Relaxed structures from a DFT study of B2H6 adsorbed on bare cubic TaN(100), distorted

They can include metastable forms and reference structures, such as a clean host or a free molecule. Learned potentials proposed many of the starting structures, and made any amorphous part.

A slab (2 B, 6 H, 48 N and 48 Ta atoms), relaxed in vdW-DF2 with the first 32 atoms held:
104
Lattice="12.7711 0 0 0 12.7711 0 0 0 26.7592" pbc="T T F"
N 0 0 5.146
N 3.193 0 5.146
N 6.385 0 5.146
N 9.578 0 5.146
Ta 1.596 1.596 5.146
Ta 4.789 1.596 5.146
Ta 7.981 1.596 5.146
Ta 11.175 1.596 5.146
N 0 3.193 5.146
N 3.193 3.193 5.146
N 6.385 3.193 5.146
N 9.578 3.193 5.146
Ta 1.596 4.789 5.146
Ta 4.789 4.789 5.146
Ta 7.981 4.789 5.146
Ta 11.175 4.789 5.146
N 0 6.385 5.146
N 3.193 6.385 5.146
N 6.385 6.385 5.146
N 9.578 6.385 5.146
Ta 1.596 7.981 5.146
Ta 4.789 7.981 5.146
Ta 7.981 7.981 5.146
Ta 11.175 7.981 5.146
N 0 9.578 5.146
N 3.193 9.578 5.146
N 6.385 9.578 5.146
N 9.578 9.578 5.146
Ta 1.596 11.175 5.146
Ta 4.789 11.175 5.146
Ta 7.981 11.175 5.146
Ta 11.175 11.175 5.146
Ta 9.506 0.127 7.329
N 4.742 1.429 7.332
N 1.644 1.757 7.333
Ta 9.656 3.052 7.328
N 1.657 4.577 7.322
N 4.725 4.992 7.277
Ta 9.514 6.535 7.334
N 4.732 7.806 7.301
N 1.641 8.147 7.327
Ta 9.638 9.439 7.33
N 1.659 10.966 7.324
N 11.123 11.266 7.349
N 4.736 11.376 7.322
N 11.273 1.427 7.37
N 7.894 1.758 7.398
Ta 3.433 3.2 7.39
Ta 6.195 3.228 7.425
N 8.035 4.703 7.357
N 11.117 4.889 7.353
Ta 0.184 6.349 7.405
Ta 2.95 6.368 7.391
N 11.277 7.83 7.371
N 7.881 8.126 7.442
Ta 3.434 9.592 7.382
Ta 6.197 9.597 7.433
N 8.028 11.077 7.36
Ta 0.189 12.734 7.406
Ta 2.956 12.754 7.379
Ta 6.437 0.018 7.514
Ta 12.721 3.18 7.505
Ta 6.396 6.403 7.52
Ta 12.721 9.567 7.511
Ta 11.316 4.633 9.54
Ta 1.435 4.659 9.548
Ta 7.869 4.926 9.503
Ta 1.44 11.044 9.548
Ta 11.313 11.024 9.537
Ta 4.947 11.314 9.548
Ta 7.846 11.329 9.547
N 3.183 0.001 9.592
N 9.558 0.008 9.604
Ta 4.937 1.487 9.555
Ta 7.835 1.456 9.582
Ta 1.441 1.696 9.552
Ta 11.307 1.729 9.559
N 3.187 3.183 9.581
N 9.599 3.207 9.596
Ta 4.93 4.916 9.598
N 3.162 6.376 9.582
N 9.551 6.399 9.602
Ta 7.812 7.849 9.597
Ta 4.899 7.911 9.598
Ta 1.426 8.077 9.55
Ta 11.296 8.118 9.566
N 3.186 9.566 9.565
N 9.592 9.58 9.597
N 6.443 3.192 9.78
N 12.724 6.368 9.784
N 6.441 9.616 9.794
N 12.732 12.752 9.789
N 6.371 0.008 10.306
N 0.009 3.179 10.291
N 0.007 9.569 10.287
N 6.417 6.357 10.539
H 5.009 4.95 11.64
H 4.481 8.098 11.56
B 5.971 5.79 11.862
H 6.75 5.269 12.605
H 5.271 6.584 12.654
B 5.025 7.877 12.652
H 6.055 8.45 12.803
H 4.178 7.931 13.489

A slab (2 B, 6 H, 48 N and 48 Ta atoms), relaxed in RPBE with the first 32 atoms held:
104
Lattice="12.5552 0 0 0 12.5552 0 0 0 26.3068" pbc="T T F"
N 0 0 5.059
N 3.139 0 5.059
N 6.277 0 5.059
N 9.416 0 5.059
Ta 1.569 1.569 5.059
Ta 4.708 1.569 5.059
Ta 7.846 1.569 5.059
Ta 10.986 1.569 5.059
N 0 3.139 5.059
N 3.139 3.139 5.059
N 6.277 3.139 5.059
N 9.416 3.139 5.059
Ta 1.569 4.708 5.059
Ta 4.708 4.708 5.059
Ta 7.846 4.708 5.059
Ta 10.986 4.708 5.059
N 0 6.277 5.059
N 3.139 6.277 5.059
N 6.277 6.277 5.059
N 9.416 6.277 5.059
Ta 1.569 7.846 5.059
Ta 4.708 7.846 5.059
Ta 7.846 7.846 5.059
Ta 10.986 7.846 5.059
N 0 9.416 5.059
N 3.139 9.416 5.059
N 6.277 9.416 5.059
N 9.416 9.416 5.059
Ta 1.569 10.986 5.059
Ta 4.708 10.986 5.059
Ta 7.846 10.986 5.059
Ta 10.986 10.986 5.059
Ta 2.942 0 7.25
Ta 9.285 0.003 7.204
N 4.675 1.39 7.189
N 10.985 1.395 7.221
N 1.603 1.746 7.192
N 7.861 1.742 7.23
Ta 9.562 3.127 7.204
N 1.611 4.518 7.193
N 7.868 4.545 7.227
N 4.647 4.878 7.157
N 10.972 4.879 7.229
Ta 9.284 6.289 7.213
N 4.656 7.672 7.173
N 10.983 7.676 7.229
N 1.609 8.036 7.191
Ta 9.551 9.41 7.207
N 1.607 10.806 7.19
N 7.863 10.818 7.23
N 4.673 11.17 7.19
N 10.975 11.15 7.22
Ta 6.369 0.003 7.297
Ta 3.342 3.129 7.262
Ta 12.468 3.138 7.294
Ta 6.131 3.151 7.289
Ta 0.14 6.276 7.279
Ta 2.937 6.277 7.268
Ta 6.315 6.276 7.307
N 7.848 8.011 7.251
Ta 3.345 9.426 7.253
Ta 6.133 9.409 7.294
Ta 12.467 9.414 7.296
Ta 0.145 12.553 7.284
Ta 4.824 1.484 9.328
Ta 7.722 1.453 9.345
Ta 1.455 1.628 9.331
Ta 11.106 1.677 9.338
Ta 1.454 4.632 9.329
Ta 11.115 4.601 9.344
Ta 7.756 4.811 9.324
Ta 1.45 7.912 9.327
Ta 11.107 7.948 9.344
Ta 1.453 10.925 9.327
Ta 11.104 10.874 9.335
Ta 4.825 11.081 9.327
Ta 7.721 11.106 9.347
Ta 4.845 4.812 9.408
Ta 7.723 7.735 9.359
Ta 4.825 7.782 9.409
N 3.097 -0.001 9.513
N 9.405 0.002 9.484
N 3.164 3.133 9.468
N 9.431 3.15 9.474
N 3.091 6.274 9.481
N 9.416 6.282 9.486
N 3.166 9.419 9.452
N 9.423 9.4 9.473
N 6.323 3.123 9.63
N 6.325 9.443 9.633
N 12.529 6.274 9.675
N 12.521 12.551 9.678
N 6.26 0.004 10.028
N 0.028 3.132 9.997
N 0.028 9.417 9.986
N 6.321 6.258 10.295
H 4.924 4.821 11.425
H 4.432 8.009 11.39
B 5.873 5.704 11.628
H 6.663 5.185 12.383
B 5.094 7.68 12.401
H 5.058 6.378 12.452
H 6.2 8.14 12.477
H 4.347 7.854 13.338

A slab (48 N and 48 Ta atoms), relaxed in RPBE with the first 32 atoms held:
96
Lattice="12.5552 0 0 0 12.5552 0 0 0 26.3068" pbc="T T F"
N 0 0 5.059
N 3.139 0 5.059
N 6.277 0 5.059
N 9.416 0 5.059
Ta 1.569 1.569 5.059
Ta 4.708 1.569 5.059
Ta 7.846 1.569 5.059
Ta 10.986 1.569 5.059
N 0 3.139 5.059
N 3.139 3.139 5.059
N 6.277 3.139 5.059
N 9.416 3.139 5.059
Ta 1.569 4.708 5.059
Ta 4.708 4.708 5.059
Ta 7.846 4.708 5.059
Ta 10.986 4.708 5.059
N 0 6.277 5.059
N 3.139 6.277 5.059
N 6.277 6.277 5.059
N 9.416 6.277 5.059
Ta 1.569 7.846 5.059
Ta 4.708 7.846 5.059
Ta 7.846 7.846 5.059
Ta 10.986 7.846 5.059
N 0 9.416 5.059
N 3.139 9.416 5.059
N 6.277 9.416 5.059
N 9.416 9.416 5.059
Ta 1.569 10.986 5.059
Ta 4.708 10.986 5.059
Ta 7.846 10.986 5.059
Ta 10.986 10.986 5.059
Ta 9.277 0 7.209
N 4.665 1.386 7.191
N 10.973 1.397 7.228
N 7.86 1.74 7.227
N 1.611 1.752 7.192
Ta 9.555 3.139 7.209
N 1.611 4.525 7.192
N 7.859 4.536 7.228
N 4.666 4.891 7.192
N 10.973 4.88 7.228
Ta 9.277 6.277 7.209
N 4.666 7.663 7.192
N 10.972 7.675 7.228
N 1.611 8.03 7.192
N 7.859 8.018 7.227
Ta 9.555 9.416 7.209
N 1.611 10.802 7.192
N 7.859 10.814 7.228
N 4.665 11.168 7.192
N 10.973 11.157 7.228
Ta 0.135 0 7.279
Ta 2.934 -0.001 7.251
Ta 6.362 -0.001 7.293
Ta 3.342 3.139 7.251
Ta 6.142 3.138 7.279
Ta 12.469 3.139 7.294
Ta 0.136 6.277 7.279
Ta 2.935 6.278 7.251
Ta 6.363 6.277 7.294
Ta 3.342 9.415 7.251
Ta 6.141 9.416 7.279
Ta 12.469 9.416 7.294
Ta 4.818 1.494 9.329
Ta 7.717 1.455 9.345
Ta 1.458 1.643 9.33
Ta 11.114 1.683 9.345
Ta 1.458 4.635 9.33
Ta 11.114 4.594 9.345
Ta 4.818 4.781 9.33
Ta 7.718 4.821 9.345
Ta 7.718 7.733 9.345
Ta 4.819 7.774 9.33
Ta 1.458 7.92 9.33
Ta 11.114 7.96 9.345
Ta 1.458 10.913 9.33
Ta 11.114 10.872 9.345
Ta 4.819 11.061 9.33
Ta 7.717 11.1 9.345
N 3.1 0 9.5
N 9.396 0 9.476
N 3.176 3.138 9.499
N 9.436 3.139 9.476
N 3.1 6.277 9.5
N 9.396 6.277 9.476
N 3.177 9.416 9.499
N 9.436 9.416 9.476
N 12.53 0 9.668
N 6.302 3.138 9.669
N 12.53 6.277 9.668
N 6.302 9.416 9.667
N 6.249 0.001 10.016
N 0.029 3.139 10.011
N 6.248 6.277 10.009
N 0.03 9.416 10.01
